Crystal record: Fr2HCl (R-3m)

The starting structure is a guess, made by putting other elements into another crystal's structure, with its cell estimated from like compounds, by learned potentials and a fit to DFT's volumes.

How was it computed?
HSE06: hybrid DFT (our DFT code), gave the structure
r2SCAN: meta-GGA DFT (our DFT code), relaxed for itself
r2SCAN+SOC: meta-GGA DFT (our DFT code), at the HSE06 geometry
PET-MAD-S 1.6: machine-learned potential, relaxed for itself

Computing times, on virtual CPUs of a shared Intel Xeon server
Method | k-points | One run
HSE06 (our DFT code) | 7×7×7 | 58 s on 6 CPUs
HSE06 (VASP) | 3×3×3 | not given
r2SCAN (our DFT code) | 7×7×7 | 79 s on 1 CPU
r2SCAN+SOC (our DFT code) | 7×7×7 | 2 min on 1 CPU
HSEsol (VASP) | 4×4×4 | not given
PET-MAD-S 1.6 | n/a | under 1 s on 1 CPU
One run is the wall time to compute the 4-atom cell from scratch, at fixed geometry with those k-points, plus any analysis of its bands, orbitals and charges, which differs between methods. Semilocal runs correct the energies, forces and stresses of HSE06 (VASP) for a coarse k-mesh, and a single run's time leaves them out.

Where are the atoms?
data_Fr2HCl
_symmetry_space_group_name_H-M 'R-3m'
_symmetry_Int_Tables_number 166
_cell_length_a 4.858
_cell_length_b 4.858
_cell_length_c 23.996
_cell_angle_alpha 90
_cell_angle_beta 90
_cell_angle_gamma 120
loop_
_atom_site_label
_atom_site_fract_x
_atom_site_fract_y
_atom_site_fract_z
H1 0 0 0
Cl1 0 0 0.5
Fr1 0 0 0.2574

Fr has 3 Cl at 3.55 and 3 H at 3.35 Å.

What is known of its stability?
At 0 K, PBEsol in our DFT code finds no imaginary vibration at the zone centre.

What does the calculation predict?
Band gap (eV): HSE06 gives 3.67, r2SCAN gives 3.12, r2SCAN+SOC gives 3.09
Formation energy (eV/atom): HSE06 gives −1.049, r2SCAN gives −1.175, PET-MAD-S 1.6 gives −1.102
Volume per atom (Å³): HSE06 gives 40.87, r2SCAN gives 40.32, PET-MAD-S 1.6 gives 37.54
Bulk modulus (GPa): PET-MAD-S 1.6 gives 12
Harmonic-mean electron mass (m_e): r2SCAN gives 0.462, r2SCAN+SOC gives 0.465
Shear modulus (GPa): PET-MAD-S 1.6 gives 6
Debye temperature from elasticity (K): PET-MAD-S 1.6 gives 109

In HSE06 the gap is indirect.